Relaxed structures: P4/nmm LaOCl(001) on Fm-3m PbS(100)

1 cell of LaOCl(001) on 1 of PbS(100), with [010] along [011]; the film is strained by +2.5% and +2.5% in the plane and −2.7% along its normal. The learned potential PET-MAD placed the film on the substrate, for up to three pairs of terminations. DFT then relaxed up to 6 Å on each side of the interface, with the rest of the substrate held and the rest of the film rigid, and the same atoms of each slab alone.

The interface (6 Cl, 6 La, 6 O, 8 Pb and 8 S atoms), relaxed in r2SCAN+rVV10:
34
Lattice="4.2033 0 0 0 4.2033 0 0 0 56" pbc="T T F"
S 0.006 0.008 7.014
Pb 2.106 2.104 6.968
S 2.107 2.099 9.745
Pb 0.003 4.201 9.789
S 0 0 12.898
Pb 2.102 2.102 12.898
Pb 0 0 15.87
S 2.102 2.102 15.87
S 0 0 18.843
Pb 2.102 2.102 18.843
Pb 0 0 21.815
S 2.102 2.102 21.815
S 0.003 4.199 24.784
Pb 2.103 2.099 24.86
Pb 4.198 4.197 27.629
S 2.1 2.088 27.835
Cl 4.203 4.183 30.619
La 2.101 2.081 31.852
O 4.202 2.08 33.022
O 2.101 4.182 33.022
La 4.202 4.183 34.183
Cl 2.098 2.078 35.497
Cl 4.2 4.181 37.269
La 2.098 2.079 38.574
O 4.199 2.079 39.734
O 2.098 4.18 39.737
La 4.199 4.18 40.896
Cl 2.098 2.078 42.202
Cl 4.2 4.181 43.973
La 2.098 2.079 45.305
O 0 2.078 46.456
O 2.102 4.18 46.457
La 4.199 4.18 47.617
Cl 2.097 2.08 48.998

The strained slab of P4/nmm LaOCl(001) alone (6 Cl, 6 La and 6 O atoms), relaxed in r2SCAN+rVV10:
18
Lattice="4.2033 0 0 0 4.2033 0 0 0 32" pbc="T T F"
Cl 4.196 4.175 6.76
La 2.095 2.074 8.131
O 4.197 2.073 9.292
O 2.095 4.175 9.293
La 4.196 4.175 10.453
Cl 2.094 2.073 11.764
Cl 4.196 4.176 13.536
La 2.094 2.074 14.841
O 4.195 2.074 16.001
O 2.094 4.175 16.004
La 4.196 4.175 17.163
Cl 2.094 2.073 18.469
Cl 4.196 4.176 20.241
La 2.094 2.074 21.573
O 4.2 2.074 22.724
O 2.098 4.176 22.724
La 4.196 4.175 23.884
Cl 2.093 2.075 25.265
